Relaxed surfaces of Sr2CuO2Cl2 (I4/mmm)

Miller indices refer to the conventional cell with roughly a = 4.0 Å, c = 15.5 Å. A slab's termination, or an adsorbate's site, needn't be the most stable one. Unless it was free, the lattice is the bulk crystal's, which may come from another functional.

A (001) slab (4 Cl, 2 Cu, 4 O and 4 Sr atoms), relaxed in r2SCAN+rVV10:
14
Lattice="3.9415 0 0 0 3.9415 0 0 0 28.9361" pbc="T T F"
Cl 0 0 7.642
Sr 1.971 1.971 8.888
Cu 0 0 10.552
O 1.971 0 10.564
O 0 1.971 10.564
Sr 1.971 1.971 12.25
Cl 0 0 13.432
Cl 1.971 1.971 15.504
Sr 0 0 16.686
O 1.971 0 18.372
O 0 1.971 18.372
Cu 1.971 1.971 18.384
Sr 0 0 20.048
Cl 1.971 1.971 21.294
